Relaxed point defects in MgCdS2 (Pna21)

Each is one defect in a periodic cell, named by the atoms that it adds and removes. Nearby atoms may have rearranged, and its site needn't be the most stable one. Unless it was free, the lattice is the bulk crystal's, which may come from another functional.

One S vacancy (Cd12Mg12S23, charge -2), relaxed in r2SCAN:
47
Lattice="-7.0861 0 6.6259 0 -8.1747 6.6259 7.0861 8.1747 6.6259" pbc="T T T"
S 0.517 1.026 2.468
Mg -0.579 -0.989 3.24
S -0.562 -0.978 5.66
S 2.966 5.056 5.675
S -4.238 1.045 5.825
S -0.533 -4.992 5.945
S 2.909 1.024 5.881
S -0.692 2.903 6.216
Cd -2.91 -1.012 6.565
Mg 4.104 3.059 6.551
Mg 0.568 0.906 6.685
Cd 0.873 -2.613 7.291
S 4.102 3.105 9.028
S -2.866 -5.073 9.103
S -6.443 -3.002 9.108
S -2.827 -1.15 9.133
S 0.513 0.83 9.148
S -3.185 3.113 9.086
S 4.146 7.076 9.137
S 4.134 -1.179 9.19
S 0.618 5.164 9.199
Cd -0.709 3.013 9.746
Mg 2.517 -3.131 9.797
Mg -0.424 -1.42 9.782
Cd -4.134 -7.105 9.876
Mg -4.09 -3.131 9.873
Cd -4.184 0.898 9.919
Cd 2.944 0.974 9.891
Mg 2.956 5.081 9.917
Cd 6.505 3.113 10.046
Cd -0.165 -4.585 10.165
S -4.072 -3.147 12.304
S -0.499 -0.995 12.299
S -0.661 3.007 12.388
S 3.007 5.019 12.362
S -0.552 7.257 12.376
S 2.935 1.129 12.479
Cd 0.571 -3.125 13.227
Cd -2.899 -1.105 13.229
Cd 4.109 -1.032 13.197
Mg 0.571 1.033 13.176
Cd 0.587 5.096 13.179
Mg -6.547 -7.056 13.289
Mg -3.054 -5.133 13.255
Mg 4.233 3.087 13.299
S 0.503 0.982 15.653
Mg -0.616 -1.024 16.551

One S vacancy (Cd12Mg12S23, charge +1, atomic moments summing to 0.3 μB), relaxed in r2SCAN:
47
Lattice="-7.0861 0 6.6259 0 -8.1747 6.6259 7.0861 8.1747 6.6259" pbc="T T T"
Mg -0.612 -1.164 3.418
S -0.631 -5.103 5.802
S -0.53 -0.961 5.803
S 2.99 5.044 5.76
S -4.123 1.072 5.85
S 2.878 1.079 5.897
S -0.632 2.98 5.904
Mg 4.107 3.064 6.628
Cd 0.65 -3.068 6.667
Cd -2.939 -1.037 6.677
Mg 0.582 1.026 6.7
S -2.84 -5.042 9.063
S -6.368 -2.947 9.127
S 0.508 0.948 9.133
S -3.055 3.119 9.095
S 4.037 3.112 9.071
S 0.592 -3.008 9.216
S 4.122 -1.062 9.187
S -2.985 -0.994 9.227
S 0.622 5.121 9.2
S 4.237 7.073 9.152
Cd -3.957 -7.134 9.908
Mg -4.052 -3.074 9.937
Mg 2.925 -3.051 9.946
Cd 6.417 3.225 9.855
Mg 2.95 5.113 9.933
Cd -0.438 -5.2 9.992
Mg -0.639 -1.014 10.012
Cd 2.894 1.019 10.004
Cd -4.318 1.087 9.975
Cd -0.651 3.036 9.995
Mg -6.486 -7.126 12.117
S -0.574 7.158 12.346
S -4.07 -3.138 12.376
S 3.042 5.048 12.375
S -0.538 -0.953 12.471
S 2.878 1.093 12.571
S -0.633 2.984 12.568
Cd 4.122 -1.02 13.211
Mg 4.155 3.056 13.24
Cd 0.645 5.093 13.186
Mg -2.963 -5.107 13.277
Cd 0.604 -3.091 13.269
Cd -2.961 -1.02 13.256
Mg 0.573 1.021 13.394
S 0.576 0.984 15.943
Mg -0.652 -1.119 16.52

One interstitial S atom (Cd12Mg12S25, charge -2), loosely relaxed in r2SCAN:
49
Lattice="-7.0861 0 6.6259 0 -8.1747 6.6259 7.0861 8.1747 6.6259" pbc="T T T"
S 0.519 0.862 2.365
Mg -0.57 -1.083 3.257
S 2.951 5.055 5.649
S -0.546 -0.984 5.71
S -0.621 -5.215 5.831
S -0.575 2.952 5.781
S -4.123 1.186 5.859
S 2.915 0.989 6.012
Mg 4.081 3.1 6.541
Cd 0.608 -3.098 6.583
Mg 0.57 1.005 6.627
Cd -2.923 -0.891 6.658
S 0.375 1.07 9.049
S 4.163 3.217 9.008
S -2.921 -5.111 9.094
S -6.455 -3.078 9.105
S 0.719 -2.993 9.12
S 4.253 7.164 9.054
S -2.864 -1.229 9.174
S -3.316 2.72 9.255
S 0.998 5.156 9.355
S 3.915 -0.633 9.502
Mg 3.177 -3.037 9.745
Cd -0.801 3.234 9.808
Cd -4.152 -7.194 9.93
Cd -0.467 -5.123 9.894
Mg -4.134 -3.169 9.881
Mg -0.524 -1.027 9.923
Cd 6.512 2.95 9.888
Cd 2.689 1.41 10.047
Mg 3.237 5.2 10.017
Cd -4.273 0.656 10.126
S -4.155 -3.129 12.277
S -0.498 -0.908 12.329
S -0.539 7.188 12.253
S -0.668 3.05 12.423
S 3.105 5.105 12.458
S 2.859 1.213 12.603
Cd 4.109 -1.004 13.048
Cd 0.62 5.118 13.141
Mg -6.462 -7.21 13.171
Mg 0.525 1.073 13.239
Mg 4.182 3.097 13.304
Cd 0.556 -3.063 13.398
Mg -2.865 -4.931 13.461
Cd -2.901 -1.08 13.469
S -1.854 -3.04 14.79
S 0.528 0.841 15.679
Mg -0.749 -1.252 16.347

One interstitial S atom (Cd12Mg12S25, charge -1, atomic moments summing to 0.7 μB), loosely relaxed in r2SCAN:
49
Lattice="-7.0861 0 6.6259 0 -8.1747 6.6259 7.0861 8.1747 6.6259" pbc="T T T"
S 0.527 0.9 2.402
Mg -0.571 -1.07 3.267
S -0.551 -0.97 5.714
S 2.984 5.063 5.678
S -0.621 -5.207 5.832
S 2.885 1.043 5.945
S -4.133 1.181 5.881
S -0.629 3.019 5.852
Mg 4.11 3.091 6.54
Cd 0.589 -3.086 6.587
Cd -2.933 -0.92 6.631
Mg 0.542 1.029 6.609
S 0.415 1.006 9.037
S 4.177 3.209 8.997
S -2.941 -5.117 9.067
S -6.46 -3.066 9.121
S 0.713 -3.025 9.135
S 4.234 7.155 9.085
S -2.855 -1.246 9.155
S -3.177 2.74 9.235
S 0.926 5.087 9.285
S 3.983 -0.662 9.435
Mg 3.105 -3.081 9.828
Cd -0.526 -5.116 9.934
Mg -4.139 -3.173 9.868
Mg -0.53 -1.065 9.92
Cd 6.533 2.956 9.897
Cd -0.715 3.149 9.887
Cd -4.144 -7.182 9.96
Cd 2.709 1.418 9.987
Mg 3.187 5.174 9.985
Cd -4.231 0.669 10.051
S -4.163 -3.107 12.272
S -0.514 -0.932 12.34
S -0.518 7.188 12.284
S 3.08 5.086 12.421
S 2.886 1.16 12.521
S -0.634 3.023 12.463
Cd 4.15 -1.008 13.115
Mg -6.47 -7.188 13.201
Mg 0.565 1.04 13.241
Cd 0.63 5.112 13.179
Cd 0.589 -3.045 13.347
Cd -2.943 -1.022 13.327
Mg 4.169 3.079 13.268
Mg -2.934 -4.925 13.431
S -2.032 -2.87 14.926
S 0.554 0.845 15.677
Mg -0.666 -1.214 16.419

S in place of one Mg atom (Cd12Mg11S25, charge +2), loosely relaxed in r2SCAN:
48
Lattice="-7.0861 0 6.6259 0 -8.1747 6.6259 7.0861 8.1747 6.6259" pbc="T T T"
S 0.411 0.996 2.066
Mg -0.681 -1.135 3.249
S -0.48 -1.005 5.669
S 2.908 1.073 5.82
S -0.54 3.012 5.813
S 2.991 5.04 5.778
S -3.946 1.089 5.914
S -0.621 -5.289 5.956
S 0.426 -7.161 6.636
Cd 0.751 -3.006 6.627
Cd -2.848 -1.054 6.618
Mg 0.596 1.002 6.603
Mg 4.108 3.059 6.648
S 0.505 0.99 9.038
S -3.037 -5.061 9.079
S 0.658 -2.959 9.149
S 4.07 3.112 9.102
S -2.993 3.178 9.068
S -6.452 -3.035 9.224
S -2.892 -1.114 9.165
S 4.176 -1.051 9.221
S 0.598 5.202 9.243
S 4.111 7.087 9.209
Cd -3.887 1.033 9.939
Cd 2.881 1.014 9.924
Cd 6.463 3.016 9.865
Cd -4.129 -7.154 10.041
Cd -0.716 -4.872 9.957
Mg -4.122 -3.059 9.96
Mg 2.968 -3.033 9.968
Mg -0.568 -0.99 9.956
Cd -0.597 3.082 9.964
Mg 2.923 5.085 9.951
S -3.999 -3.122 12.383
S -0.534 -0.952 12.396
S 3.039 5.045 12.394
S 2.847 1.092 12.479
S -0.647 3.052 12.523
S -0.635 7.315 12.561
Mg -2.839 -5.071 13.263
Cd 0.603 -3.042 13.301
Cd -2.912 -0.99 13.285
Cd 3.917 -1.005 13.328
Mg 0.544 1.041 13.283
Mg 4.024 3.02 13.295
Cd 0.689 5.038 13.316
S 0.585 0.961 15.743
Mg -0.596 -0.977 16.574

S in place of one Mg atom (Cd12Mg11S25, charge -2), relaxed in r2SCAN:
48
Lattice="-7.0861 0 6.6259 0 -8.1747 6.6259 7.0861 8.1747 6.6259" pbc="T T T"
Mg -0.66 -1.106 3.411
S 0.341 1.053 3.354
S -3.559 0.865 5.66
S 2.978 1.09 5.753
S 2.964 5.076 5.793
S -0.79 -5.258 5.855
S -0.473 -1.213 5.852
Mg 0.533 1.041 6.011
S -0.745 3.178 6.034
Mg 4.114 3.047 6.543
Cd 0.596 -3.378 6.653
Cd -2.818 -1.362 6.689
S 0.51 0.972 8.816
S -3.136 -5.032 9.021
S 4.039 3.113 9.001
S 4.154 7.058 9.129
S -6.522 -3.025 9.155
S 0.605 -3.013 9.213
S -2.946 -1.122 9.199
S 4.149 -1.062 9.159
S -2.904 3.248 9.241
S 0.626 5.229 9.214
Cd -4.253 1.077 9.575
Cd -4.232 -7.206 9.814
Mg -0.578 -0.96 9.835
Cd 2.828 1.019 9.839
Cd -0.485 3.027 9.905
Mg 2.947 5.096 9.895
Mg -4.225 -3.064 9.958
Mg 2.925 -3.017 9.988
Cd 6.398 3.078 10.019
Cd -0.835 -4.922 10.094
S -0.574 -0.927 12.307
S 2.895 4.961 12.333
S -4.094 -3.133 12.388
S 2.828 1.016 12.427
S -0.51 7.289 12.413
S -0.622 3.004 12.474
Cd -2.988 -0.986 13.21
Cd 4.237 -1.01 13.172
Mg 0.538 1.02 13.24
Mg 4.046 3.003 13.188
Cd 0.489 5.182 13.207
Cd 0.582 -2.973 13.293
Mg -3.082 -5.094 13.441
S -5.041 -6.682 13.614
S 0.46 0.962 15.676
Mg -0.635 -1.013 16.664

S in place of one Mg atom (Cd12Mg11S25, charge -4), relaxed in r2SCAN:
48
Lattice="-7.0861 0 6.6259 0 -8.1747 6.6259 7.0861 8.1747 6.6259" pbc="T T T"
Mg -0.69 -1.504 3.74
S 0.174 0.658 3.714
S -0.898 -5.049 5.481
S -3.878 0.898 5.62
S 2.968 5.058 5.741
S 2.9 1.107 5.843
S -0.847 3.118 5.93
S -0.52 -1.392 6.191
Mg 0.389 0.962 6.181
Mg 4.123 3.052 6.479
Cd -2.968 -1.139 6.637
Cd 0.682 -3.547 6.845
S 1.422 -5.733 7.903
S -2.926 -5.024 8.884
S 0.525 1.035 8.869
S 4.049 3.056 8.918
S -6.394 -3.078 9.091
S 4.217 -1.116 9.121
S 0.706 5.268 9.076
S 4.284 6.909 9.075
S -3.053 -0.994 9.209
S -2.779 3.191 9.252
S 0.596 -2.762 9.467
Cd -3.864 -7.216 9.817
Cd -0.447 -5.136 9.768
Cd 2.882 0.944 9.778
Cd -4.454 1.134 9.76
Mg 2.981 5.045 9.849
Mg -4.079 -3.107 9.896
Mg 2.937 -3.107 9.905
Mg -0.701 -0.819 9.88
Cd -0.406 3.148 9.901
S -4.065 -3.136 12.313
S 2.872 4.998 12.282
S -0.614 -0.852 12.353
S 2.87 1.003 12.365
S -0.582 3.052 12.491
Cd 0.493 -3.065 13.1
Cd 4.256 -1.056 13.133
Mg 4.073 3.033 13.067
Cd -3.032 -1.01 13.167
Mg 0.596 1.045 13.203
Cd 0.513 5.295 13.175
Mg -3.315 -5.239 13.443
S 0.707 0.9 15.602
Cd -0.572 2.96 16.338
Mg -0.539 -0.988 16.56
S -0.518 -0.82 18.942

S in place of one Mg atom (Cd12Mg11S25, charge +3, atomic moments summing to 0.7 μB), loosely relaxed in r2SCAN:
48
Lattice="-7.0861 0 6.6259 0 -8.1747 6.6259 7.0861 8.1747 6.6259" pbc="T T T"
S 0.405 1 2.118
Mg -0.678 -1.122 3.25
S -0.501 -0.99 5.676
S -3.963 1.074 5.826
S -0.592 2.979 5.832
S 2.991 5.052 5.79
S 2.907 1.077 5.876
S -0.535 -5.432 5.966
Mg 0.591 1.003 6.634
S 0.402 -7.17 6.682
Cd 0.772 -2.938 6.678
Cd -2.846 -1.075 6.655
Mg 4.105 3.076 6.661
S -3.03 -5.044 9.077
S 0.491 0.983 9.061
S 4.061 3.113 9.11
S -3.017 3.164 9.086
S -6.448 -3.025 9.232
S 0.648 -2.976 9.173
S -2.906 -1.101 9.174
S 4.176 -1.063 9.239
S 0.601 5.203 9.24
S 4.115 7.085 9.21
Cd 6.463 3.019 9.733
Cd -4.155 -7.145 9.913
Cd 2.877 1.004 9.896
Cd -0.609 3.092 9.943
Mg 2.919 5.085 9.947
Cd -0.709 -4.902 9.975
Mg -4.121 -3.05 9.971
Mg 2.963 -3.039 9.984
Mg -0.58 -1.005 9.96
Cd -3.852 1.032 10.025
S -4.018 -3.111 12.387
S -0.548 -0.972 12.395
S 3.093 5.028 12.388
S 2.849 1.107 12.451
S -0.656 3.087 12.507
Mg 0.528 1.049 13.192
Mg -2.88 -5.039 13.297
Cd 0.589 -3.062 13.294
Cd -2.91 -0.994 13.306
Cd 3.85 -0.982 13.347
Mg 4.05 2.989 13.3
Cd 0.787 4.944 13.353
S 0.58 0.967 15.657
Mg -0.585 -0.962 16.471
S -0.549 -0.69 19.23

S in place of one Mg atom (Cd12Mg11S25, charge -3, atomic moments summing to 0.7 μB), relaxed in r2SCAN:
48
Lattice="-7.0861 0 6.6259 0 -8.1747 6.6259 7.0861 8.1747 6.6259" pbc="T T T"
Mg -0.702 -1.217 3.615
S 0.236 0.945 3.561
S -3.476 0.954 5.538
S -0.91 -5.295 5.623
S 2.945 1.097 5.777
S 2.977 5.124 5.776
S -0.403 -1.421 6.039
Mg 0.47 0.931 6.118
S -0.733 3.155 6.139
Mg 4.11 3.072 6.466
Cd -2.839 -1.193 6.64
Cd 0.719 -3.78 6.757
S 0.511 0.949 8.85
S 4.006 3.119 8.92
S -3.104 -5.003 8.953
S -6.504 -2.995 9.13
S 4.162 -1.064 9.115
S 4.2 7.024 9.096
S -2.997 -1.059 9.188
S 0.655 5.256 9.193
S 0.582 -3.079 9.283
S -2.834 3.28 9.316
Cd -4.343 1.141 9.645
Cd -4.161 -7.205 9.789
Mg -0.619 -1.009 9.78
Cd 2.861 1.014 9.8
Cd 6.412 3.073 9.827
Mg -4.2 -3.053 9.928
Cd -0.428 3.055 9.909
Mg 2.966 5.104 9.875
Mg 2.927 -3.013 9.972
Cd -0.87 -4.997 10.198
S -4.042 -3.146 12.346
S -0.577 -0.929 12.265
S 2.901 5.034 12.309
S 2.829 1.03 12.385
S -0.49 7.332 12.362
S -0.595 3.034 12.488
Mg 4.021 3.051 13.125
Cd -2.995 -0.998 13.151
Cd 4.274 -0.973 13.157
Mg 0.544 1.011 13.181
Cd 0.51 5.247 13.19
Cd 0.585 -2.975 13.264
Mg -3.123 -5.149 13.489
S -5.279 -6.276 13.978
S 0.517 0.941 15.601
Mg -0.62 -0.992 16.619

S in place of one Cd atom (Cd11Mg12S25, charge +4), loosely relaxed in r2SCAN:
48
Lattice="-7.0861 0 6.6259 0 -8.1747 6.6259 7.0861 8.1747 6.6259" pbc="T T T"
S 0.568 0.92 2.501
Mg -0.595 -1.13 3.081
S 2.922 5.108 5.638
S -4.122 1.041 5.833
S 2.912 1.121 5.86
S -0.644 2.989 5.869
S -0.368 -4.738 5.995
S -0.333 -1.431 5.977
Mg 4.081 3.163 6.538
S 0.611 -3.091 6.656
Cd -3.271 -1.097 6.811
Mg 0.711 1.154 6.759
S 0.627 -3.074 8.752
S 3.997 3.145 8.995
S -6.443 -3.044 9.073
S 0.555 0.964 9.124
S -2.967 3.095 9.098
S -3.045 -5.007 9.195
S 4.191 -1.019 9.199
S 0.607 5.163 9.226
S 4.177 7.101 9.169
S -2.97 -1.124 9.285
Cd -4.184 -7.2 9.88
Mg 3.111 -3.048 9.855
Mg -0.65 -0.945 9.878
Mg 2.946 5.136 9.887
Cd -0.725 -5.332 9.998
Mg -4.248 -3.066 9.973
Cd -4.121 1.041 9.979
Cd 2.96 1.063 9.996
Cd -0.575 3.072 10.015
S -0.511 -1.06 12.292
S 3.021 5.041 12.328
S -0.537 7.324 12.41
S 3.015 1.139 12.524
S -4.506 -3.089 12.647
S -0.635 2.985 12.562
Cd 0.591 5.146 13.095
Cd 4.135 -1.035 13.222
Mg 0.659 0.97 13.153
Mg -6.373 -7.184 13.333
Cd 0.626 -3.086 13.346
Mg -2.912 -5.272 13.357
Cd -2.703 -0.651 13.391
Mg 3.986 3.149 13.404
S 0.554 0.893 15.618
Cd -0.651 3.022 15.908
Mg -0.576 -1.023 16.601

S in place of one Cd atom (Cd11Mg12S25, charge +2), loosely relaxed in r2SCAN:
48
Lattice="-7.0861 0 6.6259 0 -8.1747 6.6259 7.0861 8.1747 6.6259" pbc="T T T"
S 0.567 0.923 2.484
Mg -0.602 -1.069 3.306
S 2.965 5.062 5.664
S -0.648 3.017 5.815
S -0.516 -1.033 5.863
S -4.157 1.052 5.851
S 2.921 1.108 5.879
S -0.557 -5.062 5.956
S 0.607 -3.082 6.623
Mg 4.126 3.114 6.608
Cd -3.032 -1.061 6.683
Mg 0.629 1.079 6.65
S 0.61 -3.06 8.763
S -3.056 -5.029 9.114
S 0.562 0.983 9.068
S -2.973 3.091 9.062
S 4.079 3.15 9.07
S -6.456 -3.005 9.195
S -2.942 -1.108 9.223
S 4.184 -1.042 9.179
S 0.622 5.178 9.175
S 4.18 7.094 9.179
Cd 6.474 3.078 9.84
Cd -4.184 -7.197 9.913
Cd -0.711 -5.27 9.918
Mg 3.084 -3.067 9.859
Mg -0.629 -0.941 9.864
Mg 2.946 5.127 9.927
Mg -4.181 -3.06 9.988
Cd -4.122 1.026 9.978
Cd 2.953 1.056 9.97
Cd -0.578 3.085 9.975
S -0.517 -1.01 12.299
S 2.997 5.043 12.371
S -0.544 7.241 12.399
S -4.157 -3.101 12.527
S 2.94 1.094 12.513
S -0.628 3.014 12.513
Cd 4.136 -1.038 13.237
Mg 0.594 1.015 13.221
Cd 0.598 5.119 13.238
Mg -6.442 -7.196 13.297
Mg -2.944 -5.185 13.274
Cd 0.619 -3.077 13.275
Cd -2.85 -0.898 13.285
Mg 4.075 3.092 13.301
S 0.521 0.967 15.686
Mg -0.577 -1.019 16.582

S in place of one Cd atom (Cd11Mg12S25, charge +3, atomic moments summing to 0.6 μB), loosely relaxed in r2SCAN:
48
Lattice="-7.0861 0 6.6259 0 -8.1747 6.6259 7.0861 8.1747 6.6259" pbc="T T T"
S 0.539 0.966 2.459
Mg -0.552 -1.107 3.093
S -0.311 -4.762 5.705
S -0.291 -1.413 5.747
S -4.116 1.065 5.831
S 2.974 5.082 5.816
S 2.881 1.099 5.865
S -0.677 2.952 5.943
S 0.654 -3.109 6.444
Mg 4.103 3.084 6.61
Cd -3.188 -1.057 6.764
Mg 0.659 1.074 6.751
S -6.426 -3.008 8.96
S -2.958 -5.031 9.106
S 0.523 0.939 9.133
S -3.02 3.134 9.109
S 4.021 3.098 9.058
S -2.933 -1.077 9.248
S 4.154 -1.084 9.21
S 4.194 7.097 9.21
S 0.602 5.157 9.256
S 0.641 -3.025 9.482
Mg -4.193 -3.079 9.79
Cd -4.137 -7.16 9.877
Mg 2.956 5.118 9.889
Cd -0.62 -5.184 10.037
Mg 3.041 -3.061 10.029
Mg -0.638 -0.98 10.005
Cd -4.161 1.048 9.954
Cd 2.93 0.999 9.985
Cd -0.621 3.057 9.977
S 3.04 5.061 12.331
S -4.45 -3.105 12.399
S -0.585 -1.049 12.426
S 2.973 1.121 12.517
S -0.643 2.987 12.532
Cd 0.578 5.171 13.01
Mg 0.622 0.985 13.193
Mg -6.387 -7.124 13.292
Mg -2.982 -5.184 13.347
Cd 4.151 -1.001 13.284
Mg 4.045 3.132 13.316
Cd 0.604 -3.118 13.355
Cd -2.906 -0.848 13.355
S 0.574 0.918 15.644
Cd -0.61 3.066 16.004
Mg -0.6 -1.007 16.561
S -0.554 -0.813 19

S in place of one Cd atom (Cd11Mg12S25, charge +1, atomic moments summing to 0.6 μB), loosely relaxed in r2SCAN:
48
Lattice="-7.0861 0 6.6259 0 -8.1747 6.6259 7.0861 8.1747 6.6259" pbc="T T T"
S 0.566 0.924 2.48
Mg -0.623 -1.033 3.341
S -0.553 -0.888 5.748
S 2.987 5.06 5.661
S -4.182 1.115 5.846
S 2.962 1.109 5.897
S -0.589 3.021 5.874
S -0.596 -5.078 6.102
Cd -2.91 -0.967 6.602
Mg 0.632 1.026 6.615
Mg 4.137 3.112 6.617
S 0.533 -3.446 6.845
S 0.528 -3.195 8.978
S -2.978 3.079 9.046
S -3.071 -5.052 9.109
S 0.563 0.972 9.06
S 4.081 3.154 9.092
S -6.442 -2.971 9.194
S -2.936 -1.078 9.158
S 4.159 -1.074 9.154
S 0.619 5.182 9.172
S 4.155 7.099 9.152
Mg 3.023 -3.104 9.839
Mg -0.63 -0.979 9.835
Cd 6.495 3.125 9.787
Cd -4.201 -7.195 9.929
Cd 2.948 1.023 9.936
Cd -0.592 3.072 9.948
Mg 2.935 5.139 9.939
Cd -0.739 -5.311 10.004
Mg -4.13 -3.034 9.987
Cd -4.125 1.014 9.991
S -0.467 -0.966 12.279
S -3.956 -3.094 12.399
S 2.99 5.111 12.379
S -0.562 7.263 12.376
S 2.945 1.123 12.492
S -0.615 3.043 12.509
Mg -2.917 -5.114 13.232
Cd -2.851 -0.979 13.219
Cd 4.119 -1.024 13.225
Mg 0.599 1.039 13.212
Cd 0.598 5.158 13.25
Mg -6.427 -7.221 13.322
Cd 0.627 -3.048 13.255
Mg 3.998 3.143 13.323
S 0.492 0.974 15.686
Mg -0.614 -1.029 16.561

Mg in place of one S atom (Cd12Mg13S23, charge +4), relaxed in r2SCAN:
48
Lattice="-7.0861 0 6.6259 0 -8.1747 6.6259 7.0861 8.1747 6.6259" pbc="T T T"
Mg -0.96 -1.416 3.369
S -0.757 -0.696 5.643
S -0.408 3.024 5.786
S 3.044 4.947 5.814
S 2.991 0.96 5.993
S -4.264 1.189 6.033
S -0.481 -5.135 6.054
Cd 0.421 -2.684 6.378
Mg 0.671 1.025 6.639
Cd -3.101 -1.023 6.746
Mg 4.13 3.003 6.782
Mg 1.748 -5.047 7.422
S 0.72 -3.163 8.971
S -3.212 3.013 8.969
S -3.104 -5.071 9.087
S 0.487 0.897 9.055
S 3.961 7.032 9.149
S -6.486 -3.012 9.218
S 4.011 3.082 9.216
S 0.504 5.038 9.227
S -2.835 -1.253 9.26
S 4.061 -1.123 9.262
Cd 6.388 3.116 9.932
Cd -4.084 -7.188 9.983
Mg -4.219 -3.117 10.049
Mg -0.473 -1.115 9.967
Mg 2.808 5.043 10.006
Cd -0.922 -4.661 10.069
Mg 2.981 -3.118 10.053
Cd 2.85 0.978 10.054
Cd -0.568 2.945 10.071
Cd -3.512 0.9 10.249
S -0.528 -1.039 12.415
S 3.025 5.037 12.437
S -4.147 -3.283 12.522
S -0.598 7.054 12.458
S 2.862 1.077 12.604
S -0.66 2.885 12.596
Mg -2.623 -5.18 13.186
Cd 4.073 -1.047 13.206
Cd 0.626 4.973 13.249
Cd 0.717 -3.032 13.345
Mg 4.144 3.031 13.255
Cd -2.875 -1.155 13.38
Mg 0.562 0.933 13.413
S 0.473 0.89 16.023
Mg -0.749 -1.24 16.639
Mg 0.489 0.907 18.597

Mg in place of one S atom (Cd12Mg13S23, charge -2), relaxed in r2SCAN:
48
Lattice="-7.0861 0 6.6259 0 -8.1747 6.6259 7.0861 8.1747 6.6259" pbc="T T T"
S 0.582 1.197 2.551
Mg -0.587 -0.812 3.329
S -0.514 -0.894 5.712
S -0.682 -5.09 5.945
S -4.17 1.112 5.927
S 2.964 1.062 5.927
S 3.192 5.08 5.876
S -0.563 2.945 6.167
Cd -2.835 -0.982 6.653
Mg 4.223 3.037 6.666
Mg 0.634 0.927 6.766
Cd 1.04 -2.473 7.455
Cd -1.282 -3.853 8.605
S -3.65 -5.048 8.739
S 4.09 3.098 9.113
S -3.002 3.175 9.14
S -6.588 -2.864 9.194
S 4.261 -1.168 9.201
S -2.839 -1.12 9.217
S 0.506 0.79 9.191
S 0.663 5.167 9.213
S 4.168 7.197 9.215
Cd 2.948 0.902 9.833
Mg -4.254 -3.017 9.921
Mg -0.278 -1.542 9.898
Cd -4.065 0.984 9.949
Cd -0.574 3.002 9.885
Mg 2.998 5.151 9.876
Cd -4.229 -7.125 10.006
Mg 2.756 -3.024 10
Cd 6.51 3.125 10.039
Mg 0.337 -4.822 10.55
S -4.046 -3.163 12.331
S 3.017 5.141 12.305
S -0.478 -1.005 12.355
S 2.893 0.972 12.392
S -0.423 7.284 12.449
S -0.552 3.006 12.493
Mg 4.004 3.017 13.005
Cd -2.865 -1.11 13.242
Mg -6.5 -7.001 13.337
Mg -2.94 -5.079 13.312
Cd 0.732 -3.056 13.25
Cd 4.274 -0.97 13.297
Mg 0.609 0.993 13.257
Cd 0.669 5.109 13.29
S 0.45 0.959 15.711
Mg -0.55 -1.041 16.634

Mg in place of one S atom (Cd12Mg13S23, charge -4), relaxed in r2SCAN:
48
Lattice="-7.0861 0 6.6259 0 -8.1747 6.6259 7.0861 8.1747 6.6259" pbc="T T T"
Mg -0.747 -1.013 3.584
Mg 1.474 2.977 4.087
S 2.847 4.773 5.532
S -0.622 -5.178 5.708
S -4.04 1.166 5.705
S 2.715 1.139 5.781
S -0.575 3.02 5.95
S -0.721 -1.114 6.068
Mg 4.042 2.986 6.606
Mg 0.455 0.938 6.681
Cd 0.54 -3.215 6.836
Cd -3.197 -0.955 6.923
S 4.277 -0.912 8.971
Cd -5.404 0.067 9.013
S 3.977 3.058 9.04
S -3.093 -4.909 9.086
S -3.139 3.132 9.075
Cd -0.461 -6.434 9.162
S 0.513 0.955 9.16
S 0.552 5.051 9.241
S -6.594 -3.029 9.25
S 0.827 -2.957 9.334
S 4.018 6.819 9.325
S -2.82 -1.094 9.457
Cd -3.921 -7.161 9.825
Mg 3.18 -2.86 9.794
Cd 6.445 2.981 9.807
Mg -4.224 -3 9.976
Mg -0.502 -1.1 10.008
Cd 2.916 0.975 10.018
Cd -0.818 2.987 9.964
Mg 2.829 4.936 10.081
S -0.451 7.162 12.176
S -4.156 -3.12 12.442
S -0.498 -0.946 12.459
S 2.997 1.033 12.534
S -0.67 2.988 12.546
S 2.968 4.995 12.499
Cd -3.022 -0.914 12.955
Mg -6.355 -7.138 13.16
Mg 0.674 1.05 13.235
Mg -2.912 -5.072 13.265
Cd 0.625 -3.073 13.335
Mg 4.197 3.042 13.338
Cd 0.558 5.174 13.34
Cd 5.147 0.092 14.047
S 0.663 0.917 15.642
Mg -0.521 -1.021 16.425

Mg in place of one S atom (Cd12Mg13S23, charge +3, atomic moments summing to 0.4 μB), relaxed in r2SCAN:
48
Lattice="-7.0861 0 6.6259 0 -8.1747 6.6259 7.0861 8.1747 6.6259" pbc="T T T"
Mg -0.807 -1.259 3.34
S -0.741 -0.729 5.684
S -0.457 2.993 5.776
S 3.024 4.972 5.784
S -0.517 -5.122 6.014
S 2.927 0.989 5.975
S -4.291 1.181 6.04
Cd 0.441 -2.707 6.477
Cd -3.098 -1.026 6.74
Mg 0.618 1.044 6.705
Mg 4.109 3.014 6.738
Mg 1.653 -5.178 7.605
S 0.667 -3.137 9.04
S -3.153 3.081 8.958
S 0.474 0.867 9.122
S -2.909 -5.078 9.169
S -6.427 -2.988 9.214
S 4.086 -1.078 9.237
S 4.021 3.084 9.18
S 0.55 5.039 9.212
S 4.046 7.051 9.186
S -2.933 -1.148 9.27
Cd -0.462 -5.349 9.873
Cd 6.39 3.181 9.947
Cd -4.06 -7.145 9.961
Mg -4.126 -3.142 10.043
Mg 2.953 -3.056 10.005
Mg -0.577 -1.142 10.008
Cd -0.608 2.954 10.044
Mg 2.859 5.055 10.004
Cd 2.848 0.996 10.069
Cd -3.872 0.987 10.151
S 3.027 5.016 12.446
S -0.615 7.054 12.418
S -4.182 -3.265 12.515
S -0.548 -1.025 12.457
S 2.861 1.086 12.627
S -0.668 2.909 12.588
Mg -2.693 -5.14 13.118
Cd 4.065 -1.049 13.238
Cd 0.669 -3.08 13.298
Cd -2.931 -1.132 13.334
Mg 4.148 3.029 13.342
Cd 0.624 4.993 13.252
Mg 0.547 0.955 13.412
S 0.491 0.926 16.02
Mg -0.716 -1.229 16.592
Mg 0.47 0.925 18.606
